Relaxed point defects in SnGeSi2 (I-42d)

Each is one defect in a periodic cell, named by the atoms that it adds and removes. Nearby atoms may have rearranged, and its site needn't be the most stable one. Unless it was free, the lattice is the bulk crystal's, which may come from another functional.

One Sn vacancy (Ge12Si24Sn11, charge +2), loosely relaxed in r2SCAN:
47
Lattice="2.8941 -8.6823 -5.7544 2.8941 8.6823 -5.7544 8.6823 -2.8941 5.7544" pbc="T T T"
Sn 5.837 -2.872 -8.626
Ge 8.815 -0.095 -8.448
Si 4.494 1.35 -7.299
Si 4.349 -4.434 -7.139
Si 7.23 -1.279 -7.139
Sn 2.916 -2.804 -5.751
Sn 2.998 2.914 -5.802
Sn 8.727 -2.917 -5.733
Ge 5.801 0.044 -5.716
Sn 8.694 2.935 -5.695
Ge 5.783 5.819 -5.702
Ge 5.606 -5.768 -5.528
Si 12.949 -4.274 -4.36
Si 7.057 -4.303 -4.25
Si 4.49 -1.385 -4.263
Si 10.299 -1.418 -4.314
Si 7.079 1.485 -4.256
Si 4.516 4.338 -4.283
Sn 3.17 -5.823 -3.075
Ge 11.653 -2.839 -2.905
Sn 8.714 0.036 -2.876
Sn 8.728 -5.722 -2.841
Ge 5.835 -2.807 -2.829
Sn 2.898 0.059 -2.809
Ge 5.741 2.894 -2.786
Sn 8.76 5.755 -2.831
Si 4.385 -4.158 -1.45
Si 10.186 -4.106 -1.457
Si 10.253 -10.007 -1.354
Si 7.3 -7.327 -1.375
Si 7.278 -1.52 -1.402
Si 10.177 1.599 -1.437
Si 7.265 4.179 -1.418
Si 1.416 -1.489 -1.332
Si 4.248 1.636 -1.272
Si 11.313 5.581 -0.221
Ge 8.744 -2.83 0.004
Sn 5.832 0.063 0.043
Ge 8.727 2.877 0.009
Ge 8.768 -8.68 0.061
Si 7.484 -4.322 1.427
Si 10.061 -1.401 1.435
Si 10.084 -7.193 1.45
Si 4.237 -1.404 1.454
Si 7.426 1.481 1.511
Ge 8.737 -5.761 2.941
Ge 8.759 0.011 2.911

One Sn vacancy (Ge12Si24Sn11, charge +1, atomic moments summing to 0.4 μB), loosely relaxed in r2SCAN:
47
Lattice="2.8941 -8.6823 -5.7544 2.8941 8.6823 -5.7544 8.6823 -2.8941 5.7544" pbc="T T T"
Sn 5.826 -2.864 -8.635
Ge 8.766 -0.06 -8.504
Si 4.492 1.349 -7.305
Si 4.347 -4.433 -7.158
Si 7.23 -1.283 -7.147
Sn 2.994 2.913 -5.8
Sn 8.747 -2.891 -5.734
Sn 2.915 -2.817 -5.742
Ge 5.795 0.042 -5.721
Ge 5.768 5.812 -5.737
Ge 5.655 -5.721 -5.56
Si 12.954 -4.263 -4.384
Si 7.084 -4.278 -4.259
Si 4.485 -1.39 -4.259
Si 10.311 -1.405 -4.3
Si 7.082 1.479 -4.262
Si 4.519 4.339 -4.284
Sn 3.212 -5.895 -3.153
Ge 11.652 -2.859 -2.898
Sn 8.71 0.038 -2.866
Sn 8.723 -5.732 -2.841
Ge 5.829 -2.815 -2.83
Sn 2.888 0.048 -2.793
Ge 5.755 2.898 -2.789
Si 4.36 -4.189 -1.483
Si 7.282 -7.344 -1.392
Si 10.175 -4.118 -1.446
Si 7.273 -1.532 -1.397
Si 10.168 1.603 -1.424
Si 7.269 4.185 -1.413
Si 10.248 -10.046 -1.341
Si 1.38 -1.474 -1.309
Si 4.262 1.637 -1.283
Ge 8.774 -8.677 0.044
Sn 5.792 -5.746 0.04
Ge 8.731 -2.841 0.015
Sn 5.824 0.053 0.05
Ge 8.73 2.89 0.033
Si 11.458 5.702 -0.043
Si 7.455 -4.33 1.433
Si 4.221 -1.427 1.44
Si 10.06 -1.408 1.44
Si 10.078 -7.204 1.459
Si 7.423 1.469 1.513
Sn 5.853 -2.898 2.935
Ge 8.744 -0.008 2.925
Ge 8.731 -5.753 2.951

One interstitial Si atom (Ge12Si25Sn12, charge -1, atomic moments summing to 0.4 μB), loosely relaxed in r2SCAN:
49
Lattice="2.8941 -8.6823 -5.7544 2.8941 8.6823 -5.7544 8.6823 -2.8941 5.7544" pbc="T T T"
Si 6.538 0.596 -9.242
Sn 5.879 -2.82 -8.755
Ge 8.704 -0.065 -8.517
Si 4.721 1.115 -7.514
Si 4.447 -4.338 -7.318
Si 7.363 -1.464 -7.105
Ge 5.8 -5.688 -5.862
Sn 3.049 2.701 -5.897
Sn 2.931 -2.866 -5.804
Ge 5.909 -0.076 -5.776
Sn 8.764 -3.056 -5.68
Ge 11.606 -0.006 -5.694
Si 3.62 -6.325 -5.13
Si 12.756 -4.477 -4.371
Si 4.49 4.279 -4.392
Si 7.076 -4.391 -4.265
Si 10.292 -1.465 -4.296
Si 4.507 -1.417 -4.326
Si 7.105 1.439 -4.31
Ge 11.613 -2.913 -2.93
Ge 5.842 -2.84 -2.896
Sn 2.904 0.032 -2.904
Sn 8.722 0.012 -2.875
Ge 5.803 2.908 -2.894
Sn 8.692 -5.815 -2.836
Sn 2.758 -5.373 -2.801
Si 1.576 -1.697 -1.518
Si 7.318 4.163 -1.481
Si 7.269 -7.417 -1.379
Si 10.144 -4.153 -1.442
Si 4.476 -4.127 -1.39
Si 7.272 -1.566 -1.424
Si 10.209 1.533 -1.408
Si 4.347 1.599 -1.433
Si 10.506 -9.793 -1.122
Ge 8.636 2.75 -0.05
Sn 11.549 5.441 -0.072
Sn 5.842 -5.794 0.049
Ge 2.963 -2.934 0.025
Ge 8.69 -2.878 0.02
Sn 5.741 -0.038 0.015
Si 9.848 -7.036 1.398
Si 10.013 -1.4 1.414
Si 7.302 -4.209 1.499
Si 4.178 -1.453 1.504
Si 7.336 1.391 1.451
Ge 8.585 -5.688 2.878
Ge 8.77 0.062 2.864
Sn 5.874 -2.684 3.039
